Relaxed structures from a DFT study of these cases:
- the reaction InCl3* + THF(g) → InCl3(THF)* at a top In atom (originally bonded to 5 O) on bare bixbyite In2O3(111)
- the reaction InCl3(THF)* + 3 H* (on O) → In vacancy holding 3 H + InCl3(THF)(g) at a top In atom (originally bonded to 5 O) on bare bixbyite In2O3(111)
- the reaction In* + 3 HCl(g) + THF(g) → In vacancy holding 3 H + InCl3(THF)(g) at a top In atom (originally bonded to 5 O) on bare bixbyite In2O3(111)
- the etch reaction 1/2 In2O3(s) + 3 HCl(g) + THF(g) → InCl3(THF)(g) + 1.5 H2O(g) of bulk In2O3 (Ia-3)
- a top In atom (originally bonded to 5 O) carrying 3 Cl (the surface has 3 H on its O atoms) on bare bixbyite In2O3(111)
- a top In atom (originally bonded to 5 O) carrying 3 Cl and 1 THF (the surface has 3 H on its O atoms) on bare bixbyite In2O3(111)

They can include metastable forms and reference structures, such as a clean host or a free molecule. Learned potentials proposed many of the starting structures, and made any amorphous part.

A slab (C4Cl3H11In48O73), relaxed in r2SCAN+rVV10 with the first 40 atoms held:
139
Lattice="14.3236 0 0 -7.1618 12.4046 0 0 0 27.5" pbc="T T F"
O -0.072 6.263 6
O 1.769 9.211 6
O -1.705 9.331 6
O 3.417 6.011 6.369
O -3.668 6.436 6.37
O 0.243 12.359 6.369
O 10.505 0.03 6.508
O 8.788 2.981 6.468
O 1.933 3.287 6.508
O 5.347 3.3 6.468
O 7.343 6.12 6.468
O 9.039 9.083 6.508
In -0.003 8.268 6.784
In 6.966 1.944 6.857
In 9.152 5.06 6.857
In 5.36 5.396 6.857
In -1.804 5.543 6.966
In 3.259 8.071 6.965
In -1.463 11.191 6.966
In 10.611 2.016 7.104
In 3.6 2.203 7.105
In 1.517 5.307 7.093
In 7.267 8.181 7.105
In -3.327 8.433 7.094
In 1.802 11.065 7.093
In 0.326 2.225 7.333
In -5.4 11.005 7.333
In 5.066 11.575 7.333
O 1.904 0.682 7.372
O 12.775 1.308 7.37
O 6.798 10.41 7.373
O 5.116 0.781 7.595
O 11.085 4.04 7.595
O 5.277 7.579 7.595
O -0.346 4.232 7.854
O 3.665 9.989 7.854
O -3.326 10.585 7.854
O 1.596 7.308 8.069
O -1.633 7.364 8.07
O 0.03 10.133 8.069
O 7.206 2.207 8.963
O 5.467 5.019 8.98
O 8.811 5.17 8.952
O 10.526 1.819 9.224
O 3.523 2.384 9.244
O 7.486 8.196 9.23
O 1.915 4.871 9.326
O 1.979 11.645 9.332
O -3.911 8.306 9.367
O 0.314 1.995 9.469
O -5.599 11.165 9.473
O 5.279 11.69 9.472
In 5.358 1.247 9.75
In 10.519 3.996 9.745
In 12.585 1.364 9.811
In 5.579 7.119 9.777
In 6.847 10.213 9.803
In 2.045 0.855 9.863
In 0.006 4.14 9.972
In 7.198 4.146 9.984
In -3.592 10.344 9.977
In 3.569 10.334 9.969
In 1.735 6.911 10.124
In -2.044 7.446 10.12
In 0.307 10.461 10.108
In 8.728 1.141 10.174
In 3.787 4.302 10.175
In 8.973 6.989 10.178
O -0.331 6.251 10.492
O 1.859 9.014 10.472
O -1.575 9.543 10.483
O -1.949 3.404 10.552
O 5.187 9.039 10.561
O -3.278 12.394 10.62
O 6.83 0.046 10.708
O 10.847 5.889 10.709
O 3.787 6.479 10.731
O 5.605 3.057 11.044
O 8.882 3.229 10.99
O 7.102 6.076 10.997
O 7.132 10.525 11.847
O 1.611 0.996 11.932
O 12.787 1.006 11.889
H 5.676 2.961 12.012
O 0.237 3.968 12.124
O 3.15 4.218 12.123
O -3.853 10.1 12.095
O 3.52 10.652 12.087
O 9.139 0.635 12.224
O 9.21 7.511 12.328
O 1.475 6.993 12.496
In -0.345 6.034 12.642
O -1.92 7.597 12.581
In 2.086 9.099 12.61
In -1.771 9.685 12.612
O 0.355 10.274 12.618
In 7.105 0.081 12.85
In -1.632 3.015 12.771
In 10.712 6.086 12.837
In 5.331 9.553 12.848
In 11.082 0.182 12.94
In 3.509 6.138 12.925
In -3.866 12.249 12.872
In 1.844 2.879 13
In 8.62 9.488 12.973
In 8.94 2.846 13.112
In 7.41 6.374 13.079
In 7.165 12.348 13.076
O 3.775 8.187 13.409
O -1.907 11.61 13.431
O -1.964 4.997 13.465
O 8.984 4.984 13.468
O 5.516 5.555 13.533
O 7.131 1.995 13.59
O 10.905 2.244 13.579
O 6.938 8.349 13.594
O 3.361 1.72 13.904
O 5.409 11.457 13.911
O 0.007 1.989 14.049
O -5.487 11.341 13.952
H 5.5 4.996 14.33
Cl 2.221 4.775 14.928
H 0.051 2.009 15.016
H -0.433 11.113 15.487
H 6.765 1.13 15.679
H -3.185 11.366 15.713
In 3.774 2.389 15.756
Cl 5.501 3.892 16.318
O 4.921 0.638 16.489
C 6.382 0.565 16.532
C -0.476 11.483 16.516
C -2.833 11.723 16.684
H -1.833 9.824 17.018
H 0.465 11.254 17.016
Cl 1.889 1.942 17.12
C -1.694 10.885 17.226
H -3.679 11.844 17.358
H 6.702 1.039 17.462
H -1.605 11.013 18.307

A slab (C4Cl3H11In48O73), relaxed in r2SCAN+rVV10 with the first 40 atoms held:
139
Lattice="14.3236 0 0 -7.1618 12.4046 0 0 0 27.5" pbc="T T F"
O -0.072 6.263 6
O 1.769 9.211 6
O -1.705 9.331 6
O 3.417 6.011 6.369
O -3.668 6.436 6.37
O 0.243 12.359 6.369
O 10.505 0.03 6.508
O 8.788 2.981 6.468
O 1.933 3.287 6.508
O 5.347 3.3 6.468
O 7.343 6.12 6.468
O 9.039 9.083 6.508
In -0.003 8.268 6.784
In 6.966 1.944 6.857
In 9.152 5.06 6.857
In 5.36 5.396 6.857
In -1.804 5.543 6.966
In 3.259 8.071 6.965
In -1.463 11.191 6.966
In 10.611 2.016 7.104
In 3.6 2.203 7.105
In 1.517 5.307 7.093
In 7.267 8.181 7.105
In -3.327 8.433 7.094
In 1.802 11.065 7.093
In 0.326 2.225 7.333
In -5.4 11.005 7.333
In 5.066 11.575 7.333
O 1.904 0.682 7.372
O 12.775 1.308 7.37
O 6.798 10.41 7.373
O 5.116 0.781 7.595
O 11.085 4.04 7.595
O 5.277 7.579 7.595
O -0.346 4.232 7.854
O 3.665 9.989 7.854
O -3.326 10.585 7.854
O 1.596 7.308 8.069
O -1.633 7.364 8.07
O 0.03 10.133 8.069
O 7.212 2.207 8.958
O 5.463 5.018 8.982
O 8.809 5.173 8.95
O 10.528 1.817 9.223
O 3.524 2.388 9.246
O 7.483 8.196 9.231
O 1.918 4.87 9.331
O 1.981 11.644 9.333
O -3.913 8.308 9.368
O 0.314 1.996 9.469
O -5.6 11.164 9.473
O 5.28 11.69 9.472
In 5.359 1.251 9.747
In 10.52 3.998 9.743
In 12.585 1.365 9.81
In 5.577 7.118 9.78
In 6.847 10.212 9.804
In 2.045 0.854 9.861
In 0.006 4.142 9.972
In 7.197 4.144 9.98
In -3.593 10.347 9.978
In 3.569 10.334 9.969
In 1.737 6.909 10.126
In -2.046 7.447 10.12
In 0.307 10.459 10.108
In 8.729 1.141 10.172
In 3.79 4.299 10.188
In 8.971 6.99 10.179
O -0.332 6.254 10.492
O 1.86 9.011 10.47
O -1.579 9.544 10.481
O -1.949 3.406 10.551
O 5.186 9.039 10.562
O -3.279 12.397 10.62
O 6.829 0.044 10.692
O 10.846 5.891 10.71
O 3.787 6.477 10.741
O 5.614 3.051 11.046
O 8.887 3.231 10.981
O 7.1 6.074 11
O 7.13 10.528 11.849
O 1.605 0.99 11.929
O 12.779 1.008 11.889
H 5.771 2.907 12.004
O 0.231 3.972 12.124
O 3.147 4.216 12.135
O -3.857 10.107 12.1
O 3.517 10.655 12.086
O 9.13 0.634 12.23
O 9.206 7.514 12.328
O 1.472 6.995 12.502
In -0.349 6.039 12.644
O -1.924 7.602 12.582
In 2.082 9.103 12.608
In -1.772 9.689 12.61
O 0.35 10.279 12.608
In 7.091 0.096 12.832
In -1.64 3.018 12.772
In 10.709 6.091 12.838
In 5.326 9.554 12.848
In 11.074 0.185 12.942
In 3.505 6.138 12.936
In -3.875 12.251 12.876
In 1.831 2.876 12.993
In 8.615 9.487 12.973
In 8.929 2.853 13.101
In 7.404 6.372 13.082
In 7.156 12.35 13.076
O 3.77 8.19 13.409
O -1.91 11.622 13.421
O 7.076 2.046 13.478
O -1.968 5.001 13.465
O 8.979 4.988 13.468
O 10.892 2.25 13.574
O 5.509 5.567 13.565
O 6.933 8.348 13.592
O 5.402 11.458 13.911
O 3.294 1.7 13.95
O -0.01 1.99 14.044
O -5.497 11.339 13.964
H 5.499 4.906 14.276
Cl 2.217 4.783 14.939
H 0.048 2.016 15.012
H -2.398 10.351 15.476
H 6.277 0.328 15.626
In 3.601 2.369 15.824
H -4.294 11.707 16.03
Cl 5.46 3.702 16.365
C -2.497 10.546 16.547
C 5.899 0.176 16.64
O 4.475 0.486 16.629
H -0.305 10.629 16.705
C -3.488 11.671 16.765
Cl 1.619 2.041 17.088
H -2.799 9.631 17.056
C -1.193 11.133 17.089
H 6.383 0.882 17.313
H -3.908 11.671 17.773
H -1.174 11.072 18.179

A slab (C4Cl3H11In48O73), relaxed in r2SCAN+rVV10 with the first 40 atoms held:
139
Lattice="14.3236 0 0 -7.1618 12.4046 0 0 0 27.5" pbc="T T F"
O -0.072 6.263 6
O 1.769 9.211 6
O -1.705 9.331 6
O 3.417 6.011 6.369
O -3.668 6.436 6.37
O 0.243 12.359 6.369
O 10.505 0.03 6.508
O 8.788 2.981 6.468
O 1.933 3.287 6.508
O 5.347 3.3 6.468
O 7.343 6.12 6.468
O 9.039 9.083 6.508
In -0.003 8.268 6.784
In 6.966 1.944 6.857
In 9.152 5.06 6.857
In 5.36 5.396 6.857
In -1.804 5.543 6.966
In 3.259 8.071 6.965
In -1.463 11.191 6.966
In 10.611 2.016 7.104
In 3.6 2.203 7.105
In 1.517 5.307 7.093
In 7.267 8.181 7.105
In -3.327 8.433 7.094
In 1.802 11.065 7.093
In 0.326 2.225 7.333
In -5.4 11.005 7.333
In 5.066 11.575 7.333
O 1.904 0.682 7.372
O 12.775 1.308 7.37
O 6.798 10.41 7.373
O 5.116 0.781 7.595
O 11.085 4.04 7.595
O 5.277 7.579 7.595
O -0.346 4.232 7.854
O 3.665 9.989 7.854
O -3.326 10.585 7.854
O 1.596 7.308 8.069
O -1.633 7.364 8.07
O 0.03 10.133 8.069
O 7.206 2.209 8.962
O 5.467 5.02 8.98
O 8.81 5.172 8.951
O 10.526 1.819 9.224
O 3.523 2.386 9.245
O 7.484 8.196 9.23
O 1.917 4.87 9.329
O 1.979 11.644 9.332
O -3.912 8.309 9.369
O 0.316 1.994 9.47
O -5.601 11.165 9.474
O 5.278 11.691 9.472
In 5.357 1.247 9.749
In 10.52 3.998 9.744
In 12.586 1.365 9.809
In 5.579 7.119 9.777
In 6.846 10.212 9.802
In 2.047 0.853 9.868
In 0.006 4.14 9.972
In 7.198 4.147 9.981
In -3.593 10.349 9.981
In 3.568 10.334 9.968
In 1.734 6.91 10.123
In -2.044 7.449 10.121
In 0.306 10.461 10.11
In 8.728 1.142 10.171
In 3.789 4.3 10.178
In 8.973 6.991 10.178
O -0.331 6.253 10.491
O 1.859 9.011 10.47
O -1.577 9.545 10.484
O -1.949 3.404 10.551
O 5.185 9.038 10.56
O -3.278 12.395 10.622
O 6.831 0.049 10.702
O 10.847 5.89 10.71
O 3.788 6.477 10.734
O 5.604 3.061 11.042
O 8.884 3.232 10.986
O 7.1 6.075 10.999
O 7.127 10.525 11.846
O 1.617 0.995 11.939
O 12.787 1.007 11.887
H 5.685 2.963 12.009
O 0.236 3.969 12.123
O 3.157 4.215 12.131
O -3.855 10.104 12.102
O 3.518 10.652 12.086
O 9.138 0.637 12.222
O 9.207 7.513 12.327
O 1.476 6.991 12.499
In -0.347 6.037 12.641
O -1.921 7.6 12.579
In 2.084 9.099 12.607
In -1.772 9.69 12.615
O 0.355 10.277 12.609
In 7.102 0.087 12.843
In -1.633 3.017 12.771
In 10.713 6.093 12.837
In 5.329 9.553 12.846
In 11.079 0.183 12.937
In 3.513 6.14 12.922
In -3.87 12.245 12.905
In 1.841 2.877 12.992
In 8.616 9.489 12.974
In 8.943 2.852 13.106
In 7.409 6.374 13.079
In 7.158 12.349 13.074
O 3.773 8.188 13.41
O -1.904 11.617 13.425
O -1.964 5 13.465
O 8.985 4.988 13.469
O 5.514 5.555 13.546
O 7.126 2.012 13.565
O 10.904 2.246 13.579
O 6.934 8.348 13.594
O 3.339 1.72 13.943
O 5.402 11.458 13.911
O 0 1.993 14.047
O -5.504 11.341 13.955
H 5.494 4.994 14.34
Cl 2.201 4.776 14.932
H 0.039 2.017 15.015
H 6.448 1.281 15.571
In 3.658 2.421 15.797
H -0.938 11.927 15.813
C 6.184 0.505 16.294
Cl 5.418 3.902 16.377
O 4.786 0.707 16.695
Cl 1.758 2.03 17.159
H 7.911 0.012 17.515
C 6.964 0.546 17.588
H 7.166 1.581 17.873
C 4.661 0.51 18.143
H -3.377 12.292 18.31
H -1.197 11.219 18.428
H 4.503 1.489 18.605
C -1.18 12.303 18.565
H 6.207 0.111 19.609

A slab (C4Cl3H11In48O73), relaxed in r2SCAN+rVV10 with the first 40 atoms held:
139
Lattice="14.3236 0 0 -7.1618 12.4046 0 0 0 27.5" pbc="T T F"
O -0.072 6.263 6
O 1.769 9.211 6
O -1.705 9.331 6
O 3.417 6.011 6.369
O -3.668 6.436 6.37
O 0.243 12.359 6.369
O 10.505 0.03 6.508
O 8.788 2.981 6.468
O 1.933 3.287 6.508
O 5.347 3.3 6.468
O 7.343 6.12 6.468
O 9.039 9.083 6.508
In -0.003 8.268 6.784
In 6.966 1.944 6.857
In 9.152 5.06 6.857
In 5.36 5.396 6.857
In -1.804 5.543 6.966
In 3.259 8.071 6.965
In -1.463 11.191 6.966
In 10.611 2.016 7.104
In 3.6 2.203 7.105
In 1.517 5.307 7.093
In 7.267 8.181 7.105
In -3.327 8.433 7.094
In 1.802 11.065 7.093
In 0.326 2.225 7.333
In -5.4 11.005 7.333
In 5.066 11.575 7.333
O 1.904 0.682 7.372
O 12.775 1.308 7.37
O 6.798 10.41 7.373
O 5.116 0.781 7.595
O 11.085 4.04 7.595
O 5.277 7.579 7.595
O -0.346 4.232 7.854
O 3.665 9.989 7.854
O -3.326 10.585 7.854
O 1.596 7.308 8.069
O -1.633 7.364 8.07
O 0.03 10.133 8.069
O 7.253 2.191 8.943
O 5.44 5.075 8.964
O 8.787 5.137 8.952
O 10.517 1.823 9.219
O 3.452 2.372 9.239
O 7.487 8.21 9.232
O 1.982 11.625 9.343
O 1.945 4.852 9.404
O -3.923 8.299 9.367
O 0.296 1.977 9.485
O -5.593 11.142 9.473
O 5.29 11.675 9.47
In 2.048 0.834 9.803
In 5.385 1.33 9.8
In 12.554 1.361 9.833
In 10.508 3.982 9.754
In 5.581 7.117 9.758
In 6.851 10.217 9.811
In -0.005 4.142 9.97
In 7.123 4.116 10.009
In -3.584 10.333 9.953
In 3.578 10.339 9.984
In 1.75 6.903 10.105
In 8.968 6.951 10.134
In -2.052 7.441 10.111
In 0.307 10.449 10.118
In 8.719 1.143 10.152
In 3.819 4.232 10.297
O -0.307 6.297 10.493
O 1.904 8.978 10.494
O -1.609 9.536 10.473
O -1.946 3.406 10.571
O 5.211 9.035 10.607
O -3.241 12.373 10.558
O 10.852 5.884 10.697
O 3.789 6.451 10.747
O 6.845 0.052 10.75
O 5.524 3.113 10.991
O 8.863 3.265 11.017
O 7.105 6.093 10.981
O 1.674 0.869 11.904
O 12.644 0.952 11.881
O 7.188 10.577 11.88
O 0.274 4.038 12.096
O -3.886 10.152 12.129
O 3.513 10.669 12.108
O 9.143 0.746 12.18
O 9.228 7.492 12.298
O 3.135 4.24 12.408
O 0.342 10.195 12.466
In -0.355 6.055 12.623
O -1.946 7.597 12.578
In -1.761 9.668 12.605
O 1.488 7.001 12.66
In 2.107 9.12 12.653
In -3.718 12.27 12.716
In -1.563 2.965 12.844
In 10.723 6.052 12.825
In 3.558 6.244 12.852
In 8.618 9.433 12.893
In 5.345 9.598 12.857
In 0.117 12.353 12.9
In 14.237 0.053 13.031
In 1.753 2.769 12.967
In 7.425 6.373 13.038
In 10.982 0.154 13.132
In 9.03 2.857 13.106
H 5.501 4.594 13.121
O -1.832 11.606 13.384
O -1.949 4.99 13.458
O 8.973 4.988 13.478
O 5.52 5.498 13.479
O 3.822 8.215 13.464
H 4.264 2.223 13.607
O 10.941 2.252 13.638
O 6.956 8.344 13.603
O 3.474 1.705 13.821
O 7.252 1.904 13.843
O 0.062 1.983 13.924
O 5.45 11.437 13.944
O -5.457 11.344 14.031
Cl 1.825 11.767 14.94
H -5.441 11.409 14.993
H 3.638 4.371 15.133
H 6.804 4.959 15.747
In 7.279 1.621 15.865
H 4.843 6.292 15.961
H 4.03 2.207 16.125
C 3.766 4.393 16.221
O 5.783 3.266 16.294
Cl 9.107 2.889 16.606
C 6.15 4.653 16.562
C 4.828 5.426 16.624
C 4.391 3.085 16.656
H 2.798 4.569 16.691
Cl 5.997 0.04 17.001
H 6.708 4.686 17.498
H 4.645 5.779 17.64
H 4.321 2.929 17.737

A slab (C4Cl3H11In48O73), relaxed in r2SCAN+rVV10 with the first 40 atoms held:
139
Lattice="14.3236 0 0 -7.1618 12.4046 0 0 0 27.5" pbc="T T F"
O -0.072 6.263 6
O 1.769 9.211 6
O -1.705 9.331 6
O 3.417 6.011 6.369
O -3.668 6.436 6.37
O 0.243 12.359 6.369
O 10.505 0.03 6.508
O 8.788 2.981 6.468
O 1.933 3.287 6.508
O 5.347 3.3 6.468
O 7.343 6.12 6.468
O 9.039 9.083 6.508
In -0.003 8.268 6.784
In 6.966 1.944 6.857
In 9.152 5.06 6.857
In 5.36 5.396 6.857
In -1.804 5.543 6.966
In 3.259 8.071 6.965
In -1.463 11.191 6.966
In 10.611 2.016 7.104
In 3.6 2.203 7.105
In 1.517 5.307 7.093
In 7.267 8.181 7.105
In -3.327 8.433 7.094
In 1.802 11.065 7.093
In 0.326 2.225 7.333
In -5.4 11.005 7.333
In 5.066 11.575 7.333
O 1.904 0.682 7.372
O 12.775 1.308 7.37
O 6.798 10.41 7.373
O 5.116 0.781 7.595
O 11.085 4.04 7.595
O 5.277 7.579 7.595
O -0.346 4.232 7.854
O 3.665 9.989 7.854
O -3.326 10.585 7.854
O 1.596 7.308 8.069
O -1.633 7.364 8.07
O 0.03 10.133 8.069
O 7.253 2.183 8.94
O 5.449 5.059 8.965
O 8.791 5.149 8.956
O 10.52 1.802 9.224
O 3.467 2.384 9.242
O 7.487 8.202 9.232
O 1.954 4.856 9.381
O -3.905 8.303 9.381
O 1.98 11.637 9.359
O 0.302 1.98 9.463
O -5.593 11.161 9.479
O 5.28 11.68 9.47
In 10.514 3.997 9.731
In 5.349 1.331 9.783
In 12.58 1.362 9.79
In 5.584 7.111 9.763
In 6.852 10.214 9.8
In 2.045 0.856 9.86
In 0.013 4.141 9.962
In 7.136 4.119 9.986
In -3.578 10.346 9.975
In 3.573 10.325 9.959
In 1.736 6.891 10.125
In -2.03 7.426 10.129
In 0.3 10.443 10.101
In 8.715 1.136 10.162
In 8.972 6.975 10.169
In 3.838 4.245 10.295
O -1.96 3.394 10.536
O -0.324 6.25 10.532
O 1.869 9.006 10.465
O -1.576 9.526 10.502
O 5.187 9.035 10.577
O -3.269 12.392 10.629
O 6.826 0.043 10.684
O 10.837 5.89 10.709
O 3.801 6.473 10.741
O 5.585 3.083 11.018
O 8.891 3.211 10.969
O 7.111 6.08 10.997
O 1.632 1.02 11.938
O 12.748 0.979 11.869
O 7.127 10.546 11.85
O 0.247 3.941 12.063
O -3.854 10.095 12.109
O 3.495 10.687 12.076
O 9.048 0.68 12.34
O 3.157 4.277 12.314
O 9.207 7.512 12.348
O 1.502 7.022 12.491
O -1.895 7.576 12.632
In 2.076 9.117 12.6
In -1.779 9.655 12.635
O 0.342 10.268 12.602
H 6.39 2.559 12.67
In -1.605 2.99 12.746
In -0.289 5.98 12.723
In 7.055 0.036 12.789
In 10.731 6.101 12.838
In 5.335 9.582 12.821
In -3.878 12.228 12.847
In 11.059 0.182 12.945
In 3.54 6.25 12.873
In 9.011 2.898 13.041
In 8.609 9.491 12.97
In 1.802 2.894 13.061
In 7.402 6.388 13.066
In 7.155 12.393 13.071
O 6.997 2.151 13.338
H 5.434 4.627 13.447
O -1.987 4.955 13.415
O 3.777 8.254 13.448
O -1.906 11.614 13.424
O 8.97 4.983 13.462
O 10.908 2.226 13.588
O 5.488 5.585 13.585
O 6.919 8.355 13.601
O 3.335 1.686 13.938
O 5.397 11.461 13.92
O -5.513 11.348 13.951
O -0.024 1.993 14.051
H 3.356 1.639 14.904
Cl 1.175 4.853 14.912
H 11.823 0.092 15.996
In 0.071 2.505 16.047
H 6.264 10.221 15.952
H -6.188 11.714 16.106
O 13.708 0.494 16.735
C 7.425 11.739 16.933
C 12.315 0.124 16.971
Cl 2.205 2.132 17.002
Cl -1.717 3.648 17.014
C 6.48 10.557 16.967
H 4.328 10.569 17.403
H 6.893 9.725 17.538
H 11.873 0.896 17.598
C 5.225 11.154 17.606
H -6.374 11.889 17.879
H 5.346 11.239 18.688

A molecule (C4Cl3H8InO), relaxed in r2SCAN+rVV10:
17
C4Cl3H8InO
In -1.095 -0.675 -2.134
Cl -2.276 -1.874 -0.507
Cl 0.571 -1.817 -3.287
Cl -2.25 1.079 -3.124
O 0.187 0.508 -0.752
C -0.503 1.2 0.333
C -0.206 0.392 1.603
C 0.866 -0.633 1.174
C 1.367 -0.094 -0.151
H -1.557 1.248 0.065
H -0.094 2.211 0.374
H 0.16 1.05 2.391
H -1.099 -0.112 1.966
H 0.412 -1.613 1.026
H 1.669 -0.731 1.902
H 2.107 0.701 -0.028
H 1.74 -0.839 -0.851
